Relaxed structures from a DFT study of one Kr atom in amorphous SiOCN with 11% H (modelled as Si40O40N18C10H14)

They can include metastable forms, forms that only their symmetry keeps from distorting, and reference structures, such as a clean host or a free molecule. Many lattices were held, and may come from another functional. Learned potentials proposed many of the starting structures, and made any amorphous part.

A cell of the film with one added Kr (10 C, 14 H, 1 Kr, 18 N, 40 O and 40 Si atoms), relaxed in r2SCAN+rVV10:
123
Lattice="11.5978 0.2171 0.1081 0.2184 11.4868 0.0479 0.108 0.0469 11.7764" pbc="T T T"
O 9.174 3.053 0.096
Si 2.883 4.255 0.149
Si 4.697 10.034 0.119
N 6.405 10.631 0.134
Si 7.195 6.715 0.217
Si 4.39 6.959 0.338
O 1.506 5.12 0.356
O 4.777 1.904 0.653
N 8.315 5.526 0.743
O 11.504 2.351 0.904
Si 6.087 2.774 1.041
O 5.852 6.904 1.136
O 3.053 7.158 1.182
O 7.147 1.556 1.348
Si 0.53 5.568 1.598
O 4.049 9.756 1.59
Si 7.114 11.431 1.563
O 3.194 3.72 1.652
O 11.717 7.368 1.747
N 10.839 4.673 1.992
O 8.613 10.884 2.035
Si 9.168 5.101 2.158
O 5.792 3.822 2.272
Si 11.365 3.064 2.405
Si 2.779 6.867 2.743
O 8.383 3.792 2.754
O 10.833 9.454 2.831
O 6.129 11.235 2.852
O 1.226 2.784 3.034
Si 0.367 8.092 2.985
O 8.164 8.596 3.029
Si 2.417 3.913 3.057
C 1.6 5.508 3.071
Si 3.52 9.512 3.138
Si 9.249 9.828 3.093
O 9.242 6.312 3.227
N 2.103 8.426 3.196
O 4.615 1.939 3.306
O 4.246 6.418 3.254
H 2.469 0.372 3.455
O 10.351 2.435 3.52
H 5.867 9.182 3.472
Si 5.07 3.44 3.693
Si 4.848 0.453 3.844
Si 8.226 7.283 4.009
C 3.39 11.147 3.953
Si 8.883 2.971 4.078
C 5.032 8.832 4.086
N 3.581 4.053 4.307
N 6.838 6.351 4.412
Si 5.238 7.051 4.379
H 8.007 0.641 4.466
O 11.639 7.43 4.485
Si 0.777 5.757 4.673
O 9.367 10.329 4.658
C 8.13 1.569 5.018
N 6.143 3.577 5.02
H 5.114 9.368 5.042
H 3.107 11.002 5.002
O 5.529 0.73 5.307
N 8.746 4.25 5.275
O 11.385 4.781 5.302
O 8.833 7.915 5.365
Si 7.166 4.94 5.49
H 8.926 1.359 5.749
Si 3.493 5.083 5.719
Si 6.485 1.996 5.772
O 1.976 5.7 5.799
N 4.526 6.475 5.835
Si 9.38 9.332 5.953
Kr 0.353 0.633 6.126
Si 10.069 4.613 6.25
H 11.793 8.713 6.382
O 9.76 6.059 6.844
O 6.487 8.116 6.894
O 3.984 4.176 6.982
C 10.873 8.838 6.955
O 8.315 9.921 7.06
Si 5.529 6.817 7.174
C 6.698 5.355 7.329
N 6.099 2.334 7.416
O 10.147 3.458 7.423
Si 5.468 3.953 7.673
H 11.052 9.576 7.75
Si 10.309 7.253 7.805
Si 7.533 8.803 7.961
O 4.726 7.3 8.527
C 8.742 7.623 8.747
N 11.449 6.355 8.765
H 0.775 6.526 8.838
Si 6.641 1.644 8.911
Si 9.491 3.204 8.917
Si 7.804 5.963 8.881
O 8.066 2.441 9.052
O 5.111 4.137 9.234
O 7.355 11.63 9.229
H 11.552 2.15 9.299
N 6.586 9.246 9.344
C 9.031 4.827 9.703
H 9.759 10.612 9.727
N 10.697 2.303 9.83
Si 5.588 7.918 9.802
O 5.341 1.703 9.883
H 2.749 3.104 9.924
Si 10.606 5.747 10.148
C 6.591 6.368 10.291
Si 7.369 10.445 10.359
Si 9.205 8.236 10.51
C 9.234 10.084 10.527
Si 5.595 4.858 10.587
N 3.002 2.881 10.888
Si 4.19 1.58 11.025
O 11.335 4.572 11.004
O 10.355 7.149 10.996
H 2.925 11.208 11.033
N 4.668 8.462 11.134
N 3.92 11.393 11.143
Si 10.837 3.039 11.381
N 6.66 3.77 11.449
Si 8.298 4.286 11.357
N 4.219 5.418 11.428
H 9.608 10.444 11.493
O 8.096 8.147 11.742

A cell of the film with one added Kr (10 C, 14 H, 1 Kr, 18 N, 40 O and 40 Si atoms), relaxed in r2SCAN+rVV10:
123
Lattice="11.5815 -0.0167 -0.0418 -0.0167 11.3919 0.1708 -0.0417 0.1703 11.4235" pbc="T T T"
Si 0.802 3.095 0.308
Si 3.905 7.578 0.284
Si 6.077 5.608 0.442
O 5.459 7.097 0.462
N 6.764 2.419 0.748
Si 4.006 10.447 0.666
O 5.38 11.362 0.768
Si 5.273 1.574 0.964
Si 11.049 5.588 1.013
O 0.928 6.277 1.028
N 1.984 2.106 1.062
N 11.372 3.899 1.358
N 2.996 4.663 1.714
N 3.083 7.477 1.79
Si 7.233 3.533 2.04
O 8.837 3.629 1.962
N 6.423 5.069 2.018
Si 2.093 6.101 2.191
Si 2.864 2.974 2.313
N 10.3 6.414 2.304
H 9.281 6.461 2.316
N 3.694 10.138 2.314
H 6.186 8.21 2.424
H 11.173 1.12 2.596
Si 10.301 3.276 2.577
C 4.404 1.792 2.74
Si 3.801 8.498 2.927
N 10.546 1.684 3.174
C 5.518 7.839 3.215
Si 3.644 0.087 3.263
Si 5.998 6.003 3.427
O 6.922 2.968 3.516
O 1.95 3.174 3.65
O 10.456 4.277 3.84
Si 10.945 5.839 3.796
O 2.155 0.383 3.91
C 1.297 5.964 3.927
O 4.891 5.006 4.147
H 5.924 8.295 4.128
Si 5.731 2.173 4.268
N 2.852 8.47 4.32
H 7.906 7.18 4.357
O 6.426 0.742 4.601
H 8.109 5.433 4.599
C 7.385 6.252 4.611
Si 10.24 0.926 4.695
Si 1.717 4.311 4.809
O 4.32 10.747 4.758
O 8.941 11.321 4.887
O 10.205 6.482 5.075
Si 1.79 7.381 5.07
O -0.009 0.168 5.272
Si 1.592 0.133 5.427
Si 3.493 9.549 5.468
H 11.052 3.599 5.587
O 0.46 8.149 5.615
O 3.053 4.299 5.736
Si 4.632 4.544 5.699
Si 7.499 11.361 5.688
O 9.811 1.953 5.873
N 5.459 2.967 5.859
N 7.189 9.708 5.922
C 0.443 3.844 6.032
H 6.201 9.457 6.014
O 2.169 10.124 6.188
Si 10.736 7.462 6.266
O 4.569 8.729 6.348
H 0.86 2.902 6.425
Si 6.799 6.242 6.367
O 2.595 6.983 6.453
O 2.208 1.112 6.584
N 5.093 5.983 6.623
O 9.623 8.588 6.59
O 7.39 4.813 6.833
Si 4.074 7.312 7.076
Si 8.107 8.86 7.089
C 7.488 0.853 7.219
O 7.307 7.459 7.312
Si 9.219 1.707 7.368
Si 5.953 2.086 7.396
Si 0.298 4.784 7.594
C 11.08 6.419 7.731
O 4.569 1.323 7.819
O 8.975 3.179 7.905
Si 3.006 0.851 8.016
O 1.841 4.929 8.095
Si 7.784 4.184 8.242
H 10.103 6.266 8.203
O 10.491 1.186 8.35
H 0.118 6.976 8.502
O 8.21 9.73 8.473
O 11.366 3.654 8.668
N 4.085 7.968 8.653
O 3.201 10.688 8.697
O 3.902 3.85 8.817
Si 7.234 11.007 8.858
O 8.521 5.398 9.023
C 6.514 3.097 9.051
Si 2.304 3.752 9.09
O 5.747 10.315 9.062
C 1.947 1.884 9.198
Si 0.033 2.122 9.191
H 3.681 7.328 9.34
Si 4.285 9.581 9.284
Si 4.991 3.513 9.971
H 8.988 0.428 10.16
C 7.892 0.527 10.237
Kr 0.029 9.534 10.323
Si 7.518 2.355 10.563
Si 8.792 5.084 10.576
O 8.757 3.448 10.711
N 1.884 4.216 10.702
O 11.4 2.243 10.772
O 3.043 6.625 10.865
Si 2.692 1.653 10.982
N 4.305 2.261 10.992
N 4.888 4.835 11.033
N 4.031 9.294 11.01
O 10.153 5.798 11.06
O 7.516 5.783 11.243
H 7.59 11.36 11.308
Si 3.187 5.077 11.43
O 2.749 11.469 11.454

A cell of the film with one added Kr (10 C, 14 H, 1 Kr, 18 N, 40 O and 40 Si atoms), relaxed in r2SCAN+rVV10:
123
Lattice="11.5815 -0.0167 -0.0418 -0.0167 11.3919 0.1708 -0.0417 0.1703 11.4235" pbc="T T T"
Si 0.804 3.092 0.302
Si 3.906 7.578 0.276
Si 6.076 5.608 0.433
O 5.461 7.098 0.452
N 6.765 2.421 0.739
Si 4.007 10.448 0.657
O 5.381 11.363 0.759
Si 5.275 1.575 0.955
Si 11.048 5.583 1.006
O 0.924 6.279 1.023
N 1.987 2.105 1.054
N 11.371 3.896 1.35
N 2.995 4.663 1.707
N 3.083 7.477 1.782
O 8.836 3.646 1.947
Si 7.233 3.537 2.03
N 6.419 5.071 2.01
Kr 0.002 9.838 1.963
Si 2.093 6.101 2.184
Si 2.864 2.973 2.306
H 9.275 6.443 2.312
N 10.295 6.403 2.299
N 3.697 10.14 2.306
H 6.186 8.21 2.415
H 11.044 1.071 2.532
Si 10.296 3.276 2.567
C 4.407 1.793 2.731
Si 3.802 8.499 2.918
N 10.517 1.683 3.16
C 5.518 7.839 3.207
Si 3.649 0.088 3.255
Si 5.996 6.004 3.42
O 6.926 2.971 3.506
O 1.951 3.174 3.644
O 10.461 4.268 3.836
Si 10.944 5.832 3.79
O 2.162 0.389 3.902
C 1.296 5.964 3.919
O 4.889 5.007 4.139
H 5.924 8.297 4.12
Si 5.734 2.175 4.258
H 7.906 7.179 4.349
N 2.851 8.472 4.31
O 6.43 0.744 4.59
H 8.107 5.432 4.593
C 7.383 6.252 4.603
Si 10.236 0.925 4.684
O 4.324 10.746 4.75
Si 1.717 4.311 4.802
O 8.943 11.311 4.885
O 10.205 6.475 5.069
Si 1.788 7.383 5.059
O -0.008 0.174 5.258
Si 1.592 0.137 5.415
Si 3.491 9.55 5.458
H 11.052 3.599 5.588
O 0.456 8.151 5.601
O 3.052 4.299 5.731
Si 4.631 4.544 5.691
Si 7.499 11.36 5.679
N 5.46 2.967 5.85
O 9.811 1.953 5.862
N 7.182 9.708 5.913
C 0.444 3.847 6.029
H 6.195 9.459 6.008
O 2.166 10.126 6.176
Si 10.734 7.463 6.254
O 4.565 8.73 6.34
H 0.863 2.908 6.425
Si 6.796 6.243 6.359
O 2.59 6.986 6.443
O 2.207 1.113 6.575
N 5.09 5.984 6.614
O 9.618 8.587 6.573
O 7.387 4.815 6.827
Si 4.07 7.313 7.067
Si 8.104 8.86 7.077
C 7.488 0.853 7.209
O 7.304 7.46 7.305
Si 9.22 1.708 7.358
Si 5.954 2.086 7.386
Si 0.299 4.791 7.59
C 11.081 6.428 7.725
O 4.569 1.323 7.809
O 8.975 3.18 7.892
Si 3.006 0.852 8.006
O 1.842 4.934 8.092
Si 7.785 4.185 8.233
H 10.105 6.274 8.199
O 10.493 1.189 8.341
H 0.12 6.99 8.493
O 8.21 9.731 8.462
N 4.083 7.968 8.645
O 11.365 3.66 8.663
O 3.2 10.688 8.687
O 3.903 3.851 8.809
Si 7.234 11.007 8.848
C 6.515 3.097 9.043
O 8.522 5.397 9.015
Si 2.305 3.754 9.082
O 5.746 10.315 9.053
C 1.947 1.886 9.188
Si 0.033 2.127 9.183
H 3.683 7.327 9.333
Si 4.284 9.581 9.275
Si 4.992 3.514 9.962
H 8.986 0.425 10.156
C 7.89 0.525 10.228
Si 7.519 2.354 10.554
Si 8.793 5.081 10.568
O 8.759 3.444 10.7
N 1.885 4.215 10.695
O 11.401 2.241 10.765
O 3.043 6.624 10.858
Si 2.694 1.653 10.973
N 4.306 2.261 10.982
N 4.887 4.835 11.025
N 4.031 9.294 11.002
O 10.153 5.795 11.052
O 7.516 5.778 11.235
H 7.583 11.36 11.298
Si 3.187 5.076 11.423
O 2.748 11.467 11.443

A cell of the film with one added Kr (10 C, 14 H, 1 Kr, 18 N, 40 O and 40 Si atoms), relaxed in r2SCAN+rVV10:
123
Lattice="11.5815 -0.0167 -0.0418 -0.0167 11.3919 0.1708 -0.0417 0.1703 11.4235" pbc="T T T"
Si 0.808 3.091 0.306
Si 3.908 7.576 0.28
Si 6.08 5.608 0.439
O 5.463 7.096 0.458
N 6.768 2.418 0.743
Si 4.008 10.445 0.661
O 5.382 11.36 0.765
Si 5.277 1.572 0.96
Si 11.053 5.58 1.011
O 0.93 6.272 1.025
N 1.99 2.103 1.059
N 11.375 3.892 1.356
N 2.999 4.661 1.712
N 3.084 7.475 1.786
Si 7.236 3.533 2.035
O 8.84 3.633 1.955
N 6.425 5.068 2.015
Kr 8.772 9.604 2.023
Si 2.096 6.098 2.188
Si 2.867 2.972 2.311
N 10.304 6.4 2.305
H 9.285 6.451 2.317
N 3.696 10.137 2.31
H 6.175 8.2 2.417
H 11.118 1.091 2.569
Si 10.302 3.271 2.573
C 4.408 1.79 2.736
Si 3.799 8.496 2.923
N 10.534 1.677 3.169
C 5.513 7.833 3.213
Si 3.649 0.085 3.259
Si 5.997 6.001 3.424
O 6.927 2.968 3.511
O 1.955 3.171 3.65
O 10.462 4.265 3.84
Si 10.948 5.828 3.796
O 2.16 0.382 3.906
C 1.3 5.96 3.924
O 4.893 5 4.144
H 5.925 8.294 4.121
Si 5.735 2.173 4.263
H 7.904 7.182 4.349
N 2.849 8.471 4.315
O 6.432 0.741 4.592
H 8.112 5.437 4.595
C 7.385 6.254 4.606
Si 10.243 0.929 4.698
Si 1.722 4.309 4.808
O 4.324 10.744 4.755
O 8.949 11.319 4.903
O 10.207 6.471 5.074
Si 1.79 7.379 5.065
O -0.004 0.173 5.27
Si 1.597 0.135 5.423
Si 3.493 9.548 5.463
H 11.056 3.601 5.592
O 0.458 8.148 5.607
O 3.056 4.296 5.737
Si 4.635 4.541 5.697
Si 7.5 11.362 5.687
O 9.817 1.96 5.872
N 5.463 2.965 5.855
N 7.186 9.709 5.914
C 0.448 3.847 6.034
H 6.199 9.458 6.006
O 2.17 10.125 6.185
Si 10.735 7.46 6.26
O 4.568 8.727 6.342
H 0.865 2.906 6.43
Si 6.8 6.243 6.362
O 2.594 6.983 6.448
O 2.215 1.113 6.579
N 5.094 5.982 6.617
O 9.62 8.585 6.575
O 7.393 4.816 6.829
Si 4.074 7.31 7.071
Si 8.106 8.86 7.08
C 7.489 0.855 7.213
O 7.305 7.462 7.307
Si 9.221 1.71 7.366
Si 5.956 2.087 7.392
Si 0.302 4.79 7.595
C 11.081 6.425 7.73
O 4.573 1.324 7.818
O 8.976 3.181 7.902
Si 3.01 0.852 8.012
O 1.844 4.933 8.098
Si 7.786 4.187 8.238
H 10.104 6.268 8.2
O 10.493 1.188 8.349
H 0.115 6.987 8.501
O 8.213 9.732 8.463
N 4.087 7.966 8.648
O 11.367 3.658 8.667
O 3.204 10.688 8.693
O 3.904 3.851 8.815
Si 7.236 11.008 8.85
C 6.516 3.1 9.047
O 8.524 5.399 9.021
Si 2.307 3.753 9.088
O 5.749 10.312 9.055
C 1.95 1.885 9.193
Si 0.035 2.125 9.188
H 3.686 7.326 9.337
Si 4.288 9.58 9.279
Si 4.993 3.514 9.967
H 8.978 0.412 10.181
C 7.883 0.528 10.229
Si 7.52 2.357 10.556
Si 8.795 5.082 10.573
O 8.76 3.446 10.706
N 1.888 4.214 10.701
O 11.403 2.241 10.77
O 3.048 6.622 10.862
Si 2.697 1.651 10.978
N 4.309 2.259 10.987
N 4.891 4.833 11.031
N 4.035 9.292 11.006
O 10.157 5.794 11.058
O 7.52 5.781 11.241
H 7.549 11.37 11.293
Si 3.191 5.075 11.429
O 2.751 11.466 11.447

A cell of the film with one added Kr (10 C, 14 H, 1 Kr, 18 N, 40 O and 40 Si atoms), relaxed in r2SCAN+rVV10:
123
Lattice="11.5815 -0.0167 -0.0418 -0.0167 11.3919 0.1708 -0.0417 0.1703 11.4235" pbc="T T T"
Si 0.806 3.089 0.306
Si 3.903 7.577 0.282
Si 6.074 5.605 0.438
O 5.456 7.092 0.462
N 6.766 2.424 0.74
Kr 8.473 8.767 0.735
Si 4.008 10.446 0.663
O 5.383 11.361 0.768
Si 5.277 1.575 0.959
Si 11.05 5.579 1.02
O 0.926 6.273 1.03
N 1.989 2.103 1.059
N 11.375 3.891 1.357
N 2.996 4.662 1.713
N 3.08 7.476 1.788
Si 7.238 3.534 2.035
O 8.843 3.625 1.961
N 6.433 5.073 2.014
Si 2.093 6.099 2.192
Si 2.866 2.972 2.311
H 9.286 6.434 2.335
N 10.305 6.393 2.319
N 3.694 10.137 2.312
H 6.176 8.21 2.423
H 11.187 1.112 2.595
Si 10.306 3.265 2.576
C 4.406 1.792 2.736
Si 3.798 8.497 2.925
N 10.55 1.671 3.167
C 5.512 7.837 3.215
Si 3.647 0.086 3.26
Si 6.001 6.005 3.423
O 6.924 2.968 3.51
O 1.955 3.17 3.651
O 10.465 4.257 3.846
Si 10.952 5.82 3.807
O 2.157 0.382 3.907
C 1.301 5.958 3.93
O 4.898 5.003 4.142
H 5.92 8.295 4.127
Si 5.733 2.173 4.262
H 7.908 7.19 4.347
N 2.849 8.471 4.317
O 6.427 0.741 4.592
H 8.115 5.443 4.595
C 7.389 6.261 4.605
Si 10.243 0.918 4.69
Si 1.724 4.307 4.811
O 4.321 10.746 4.756
O 8.942 11.316 4.88
O 10.211 6.461 5.086
Si 1.791 7.378 5.069
O -0.006 0.162 5.269
Si 1.594 0.131 5.425
Si 3.493 9.548 5.465
H 11.06 3.589 5.595
O 0.458 8.146 5.61
O 3.06 4.297 5.737
Si 4.638 4.544 5.695
Si 7.5 11.361 5.68
O 9.816 1.948 5.867
N 5.465 2.967 5.854
N 7.187 9.708 5.917
C 0.451 3.844 6.038
H 6.2 9.458 6.01
O 2.171 10.123 6.188
Si 10.737 7.458 6.266
O 4.57 8.729 6.344
H 0.873 2.907 6.438
Si 6.803 6.248 6.361
O 2.596 6.984 6.452
O 2.212 1.111 6.58
N 5.097 5.984 6.617
O 9.621 8.583 6.579
O 7.398 4.82 6.824
Si 4.077 7.312 7.073
Si 8.108 8.862 7.084
C 7.489 0.855 7.209
O 7.306 7.464 7.312
Si 9.222 1.707 7.362
Si 5.957 2.09 7.39
Si 0.301 4.789 7.597
C 11.089 6.429 7.738
O 4.574 1.325 7.815
O 8.976 3.18 7.894
Si 3.011 0.852 8.012
O 1.844 4.932 8.098
Si 7.79 4.19 8.232
H 10.116 6.279 8.217
O 10.492 1.187 8.348
H 0.135 6.989 8.501
O 8.216 9.737 8.466
O 11.365 3.658 8.669
N 4.091 7.967 8.651
O 3.207 10.688 8.694
O 3.903 3.851 8.813
Si 7.236 11.013 8.848
C 6.516 3.109 9.042
O 8.536 5.398 9.014
Si 2.306 3.752 9.088
O 5.752 10.314 9.059
C 1.949 1.884 9.193
Si 0.034 2.125 9.188
H 3.689 7.326 9.339
Si 4.291 9.581 9.282
Si 4.992 3.515 9.966
H 8.971 0.415 10.196
C 7.877 0.543 10.225
Si 7.519 2.367 10.551
Si 8.794 5.085 10.57
O 8.763 3.45 10.705
N 1.885 4.213 10.701
O 11.403 2.239 10.77
O 3.041 6.624 10.863
Si 2.697 1.651 10.977
N 4.31 2.258 10.984
N 4.884 4.831 11.033
N 4.035 9.292 11.008
O 10.148 5.801 11.07
O 7.505 5.773 11.222
H 7.523 11.399 11.29
Si 3.185 5.076 11.429
O 2.751 11.466 11.448

A cell of the film with one added Kr (10 C, 14 H, 1 Kr, 18 N, 40 O and 40 Si atoms), relaxed in r2SCAN+rVV10:
123
Lattice="11.5815 -0.0167 -0.0418 -0.0167 11.3919 0.1708 -0.0417 0.1703 11.4235" pbc="T T T"
Si 3.898 7.58 0.244
Si 0.793 3.099 0.267
Si 6.07 5.609 0.401
O 5.452 7.097 0.423
Si 3.996 10.449 0.626
N 6.753 2.421 0.707
O 5.37 11.363 0.728
Si 5.263 1.575 0.924
N 1.973 2.109 1.022
Si 11.042 5.592 0.97
O 0.921 6.28 0.984
N 11.365 3.904 1.32
N 2.988 4.666 1.673
N 3.075 7.479 1.75
O 8.831 3.609 1.929
Si 7.226 3.53 2.001
N 6.422 5.07 1.977
Si 2.085 6.105 2.149
Si 2.855 2.978 2.271
N 10.292 6.424 2.257
H 9.274 6.474 2.269
N 3.684 10.14 2.275
H 6.18 8.213 2.382
Si 10.299 3.277 2.541
H 11.291 1.182 2.628
C 4.392 1.793 2.699
Si 3.795 8.499 2.886
N 10.569 1.691 3.144
Si 3.633 0.089 3.223
C 5.512 7.84 3.173
Si 5.993 6.004 3.386
O 6.909 2.968 3.477
O 1.939 3.177 3.607
O 10.441 4.291 3.797
Si 10.935 5.851 3.751
O 2.142 0.384 3.871
C 1.288 5.97 3.885
O 4.886 5.008 4.106
H 5.918 8.296 4.087
Si 5.718 2.174 4.229
H 7.9 7.182 4.316
N 2.848 8.472 4.28
O 6.412 0.742 4.564
H 8.104 5.435 4.557
C 7.379 6.254 4.57
Si 10.236 0.927 4.656
O 4.31 10.751 4.718
Si 1.707 4.315 4.765
O 8.927 11.335 4.835
O 10.196 6.499 5.027
Si 1.785 7.383 5.03
O -0.019 0.159 5.235
Si 1.582 0.13 5.39
Si 3.487 9.55 5.428
H 11.042 3.601 5.538
O 0.457 8.154 5.579
Si 7.491 11.365 5.645
O 3.044 4.304 5.691
Si 4.624 4.547 5.658
O 9.808 1.95 5.839
N 5.448 2.968 5.82
N 7.186 9.71 5.88
C 0.433 3.844 5.985
H 6.199 9.458 5.971
Si 10.73 7.469 6.225
O 2.164 10.124 6.151
Si 6.794 6.243 6.326
O 4.564 8.732 6.308
H 0.849 2.901 6.377
O 2.59 6.985 6.413
O 2.196 1.111 6.546
N 5.087 5.985 6.582
O 9.621 8.596 6.554
O 7.383 4.813 6.791
Si 4.069 7.314 7.035
Si 8.102 8.862 7.049
C 7.479 0.853 7.178
Si 9.211 1.705 7.332
O 7.304 7.46 7.271
Si 5.944 2.087 7.355
Si 0.288 4.782 7.548
C 11.071 6.418 7.686
O 4.558 1.324 7.778
O 8.965 3.177 7.867
Si 2.996 0.852 7.977
O 1.83 4.926 8.051
Si 7.775 4.184 8.2
H 10.095 6.267 8.16
O 10.481 1.183 8.316
O 8.2 9.731 8.435
H 0.113 6.972 8.456
O 11.355 3.652 8.623
N 4.078 7.97 8.613
O 3.192 10.689 8.658
O 3.892 3.852 8.777
Si 7.226 11.009 8.819
C 6.504 3.098 9.011
Si 2.294 3.753 9.049
O 8.512 5.398 8.98
O 5.738 10.318 9.023
C 1.937 1.885 9.159
Si 0.023 2.123 9.152
Si 4.277 9.583 9.244
H 3.673 7.33 9.3
Si 4.981 3.515 9.931
H 8.978 0.425 10.127
C 7.883 0.528 10.198
Kr 0.077 9.519 10.188
Si 7.509 2.357 10.523
Si 8.783 5.087 10.533
O 11.389 2.249 10.732
O 8.746 3.452 10.672
N 1.875 4.219 10.661
O 3.036 6.627 10.824
Si 2.682 1.655 10.942
N 4.294 2.263 10.952
N 4.88 4.836 10.992
O 10.147 5.797 11.016
N 4.024 9.296 10.971
O 7.509 5.789 11.199
H 7.574 11.363 11.268
Si 3.179 5.079 11.389
O 2.738 11.47 11.415

A cell of the film with one added Kr (10 C, 14 H, 1 Kr, 18 N, 40 O and 40 Si atoms), relaxed in r2SCAN+rVV10:
123
Lattice="11.5815 -0.0167 -0.0418 -0.0167 11.3919 0.1708 -0.0417 0.1703 11.4235" pbc="T T T"
Si 0.797 3.096 0.338
Si 3.903 7.577 0.31
Si 6.074 5.607 0.468
O 5.457 7.096 0.488
Si 3.998 10.447 0.692
N 6.757 2.418 0.774
O 5.371 11.362 0.793
Si 5.266 1.574 0.99
Si 11.044 5.585 1.038
N 1.978 2.105 1.09
O 0.92 6.28 1.055
N 11.369 3.899 1.39
N 2.99 4.664 1.741
N 3.08 7.476 1.817
O 8.833 3.619 1.988
N 6.421 5.068 2.044
Kr 11.555 9.793 2.011
Si 7.229 3.53 2.067
Si 2.087 6.103 2.217
Si 2.858 2.974 2.341
N 10.287 6.409 2.324
H 9.268 6.452 2.336
N 3.69 10.139 2.342
H 6.184 8.21 2.449
H 11.19 1.131 2.637
Si 10.298 3.277 2.609
C 4.398 1.792 2.766
Si 3.799 8.498 2.953
N 10.551 1.689 3.209
C 5.516 7.838 3.24
Si 3.641 0.087 3.291
O 6.915 2.968 3.543
Si 5.994 6.002 3.453
O 1.945 3.175 3.678
Si 10.935 5.844 3.819
O 2.154 0.386 3.941
O 10.444 4.284 3.869
C 1.288 5.968 3.952
O 4.886 5.006 4.173
H 5.922 8.295 4.153
Si 5.723 2.174 4.295
N 2.851 8.469 4.346
H 7.901 7.179 4.383
O 6.417 0.742 4.629
H 8.104 5.432 4.626
C 7.38 6.252 4.638
Si 10.237 0.921 4.721
Si 1.71 4.314 4.834
O 4.318 10.745 4.784
O 8.931 11.326 4.905
O 10.197 6.495 5.094
Si 1.785 7.383 5.095
O -0.015 0.155 5.296
Si 1.585 0.129 5.455
Si 3.491 9.548 5.494
H 11.045 3.601 5.613
O 0.457 8.154 5.642
Si 4.625 4.545 5.725
Si 7.493 11.361 5.712
O 3.046 4.303 5.762
O 9.815 1.943 5.907
N 5.451 2.967 5.886
N 7.184 9.708 5.946
H 6.196 9.458 6.038
C 0.436 3.847 6.058
O 2.168 10.123 6.216
Si 10.731 7.469 6.289
Si 6.794 6.241 6.394
O 4.566 8.728 6.375
H 0.854 2.906 6.452
O 2.589 6.984 6.478
O 2.193 1.109 6.614
N 5.087 5.983 6.649
O 9.619 8.595 6.615
O 7.382 4.811 6.859
Si 4.069 7.312 7.102
Si 8.101 8.86 7.114
C 7.48 0.851 7.244
O 7.305 7.457 7.34
Si 9.214 1.703 7.398
Si 5.945 2.085 7.421
Si 0.291 4.787 7.62
O 4.559 1.323 7.843
C 11.07 6.423 7.754
O 8.967 3.177 7.928
Si 2.996 0.852 8.044
O 1.832 4.931 8.125
H 10.09 6.266 8.219
Si 7.776 4.181 8.267
O 10.483 1.184 8.387
H 0.101 6.982 8.53
O 8.201 9.729 8.499
O 11.356 3.656 8.693
N 4.077 7.968 8.679
O 3.191 10.688 8.727
O 3.894 3.852 8.845
Si 7.226 11.006 8.883
O 8.513 5.394 9.047
C 6.506 3.094 9.077
Si 2.296 3.754 9.118
O 5.737 10.316 9.087
C 1.939 1.886 9.226
Si 0.025 2.127 9.22
Si 4.277 9.582 9.311
H 3.672 7.329 9.366
Si 4.984 3.512 9.997
H 8.977 0.422 10.194
C 7.882 0.524 10.264
Si 7.511 2.353 10.59
Si 8.787 5.08 10.6
O 8.75 3.444 10.736
N 1.879 4.217 10.731
O 11.392 2.25 10.801
O 3.04 6.624 10.892
Si 2.684 1.652 11.009
N 4.296 2.261 11.019
N 4.025 9.293 11.037
N 4.884 4.833 11.06
O 10.152 5.788 11.082
O 7.514 5.783 11.269
H 7.572 11.359 11.334
Si 3.183 5.076 11.458
O 2.738 11.466 11.481
